Relaxed surfaces of Ga4PdCr6 (P4/mmm)

Miller indices refer to the conventional cell with roughly a = 3.0 Å, c = 32.1 Å. A slab's termination, or an adsorbate's site, needn't be the most stable one. Unless it was free, the lattice is the bulk crystal's, which may come from another functional.

A (001) slab (24 Cr, 16 Ga and 4 Pd atoms, net moment 0.3 μB), relaxed in r2SCAN:
44
Lattice="4.3188 0 0 0 4.3188 0 0 0 46.7551" pbc="T T F"
Ga 0 0 7.36
Pd 2.159 0 8.702
Pd 0 2.159 8.702
Ga 2.159 2.159 10.092
Ga 0 0 10.244
Cr 2.159 0 11.698
Cr 0 2.159 11.698
Cr 2.159 2.159 13.048
Cr 0 0 13.056
Ga 2.159 0 14.568
Ga 0 2.159 14.568
Cr 0 0 16.077
Cr 2.159 2.159 16.082
Cr 2.159 0 17.451
Cr 0 2.159 17.451
Ga 0 0 18.969
Ga 2.159 2.159 18.97
Cr 2.159 0 20.486
Cr 0 2.159 20.486
Cr 0 0 21.86
Cr 2.159 2.159 21.859
Ga 2.159 0 23.378
Ga 0 2.159 23.378
Cr 0 0 24.896
Cr 2.159 2.159 24.895
Cr 2.159 0 26.269
Cr 0 2.159 26.269
Ga 0 0 27.786
Ga 2.159 2.159 27.786
Cr 2.159 0 29.304
Cr 0 2.159 29.304
Cr 0 0 30.673
Cr 2.159 2.159 30.678
Ga 2.159 0 32.187
Ga 0 2.159 32.187
Cr 0 0 33.707
Cr 2.159 2.159 33.699
Cr 2.159 0 35.057
Cr 0 2.159 35.057
Ga 2.159 2.159 36.511
Ga 0 0 36.663
Pd 2.159 0 38.053
Pd 0 2.159 38.053
Ga 2.159 2.159 39.396

A (001) slab (12 Cr, 8 Ga and 2 Pd atoms, net moment 0.4 μB), relaxed in r2SCAN with the first 16 atoms held:
22
Lattice="3.0538 0 0 0 3.0538 0 0 0 45.2337" pbc="T T F"
Ga 1.527 1.527 11.511
Cr 0 0 13.019
Cr 1.527 1.527 14.391
Ga 0 0 15.908
Cr 1.527 1.527 17.423
Cr 0 0 18.794
Ga 1.527 1.527 20.308
Cr 0 0 21.823
Cr 1.527 1.527 23.194
Ga 0 0 24.709
Cr 1.527 1.527 26.225
Cr 0 0 27.598
Ga 1.527 1.527 29.106
Cr 0 0 30.612
Cr 1.527 1.527 31.942
Ga 0 0 33.477
Ga 0 0 7.232
Cr 1.527 1.527 8.575
Cr 0 0 10.009
Pd 1.527 1.527 34.932
Ga 0 0 36.662
Pd 1.527 1.527 37.951
